Relaxed structures: CuGa2 with Pt on 1 of 7 Cu sites and Sb on 3 of 14 Ga sites

The cell and atoms relaxed within their starting symmetry. The learned potential PET-MAD chose the sites of any additives.

The crystal (Cu6Ga11PtSb3), relaxed in r2SCAN:
21
Lattice="6.5672 -0.116 0.1136 1.1864 7.1269 -0.2086 2.7162 1.9021 7.7091" pbc="T T T"
Cu 7.632 6.988 0.102
Ga 4.509 1.693 0.434
Ga 7.136 4.666 0.793
Pt 5.088 6.342 0.92
Ga 1.928 0.936 1.324
Ga 4.72 3.815 1.808
Cu 2.477 5.852 1.932
Ga 7.009 7.207 2.549
Sb 2.04 3.265 2.737
Cu 6.459 4.731 3.46
Ga 4.438 6.285 3.491
Ga 6.015 2.186 4.05
Cu 4.178 3.933 4.44
Ga 8.466 5.938 4.593
Sb 3.417 1.382 5.293
Cu 7.801 3.417 5.435
Ga 6.06 5.166 5.899
Ga 8.436 7.988 6.088
Cu 5.531 2.721 6.509
Sb 3.256 4.394 6.93
Ga 5.854 7.232 7.259
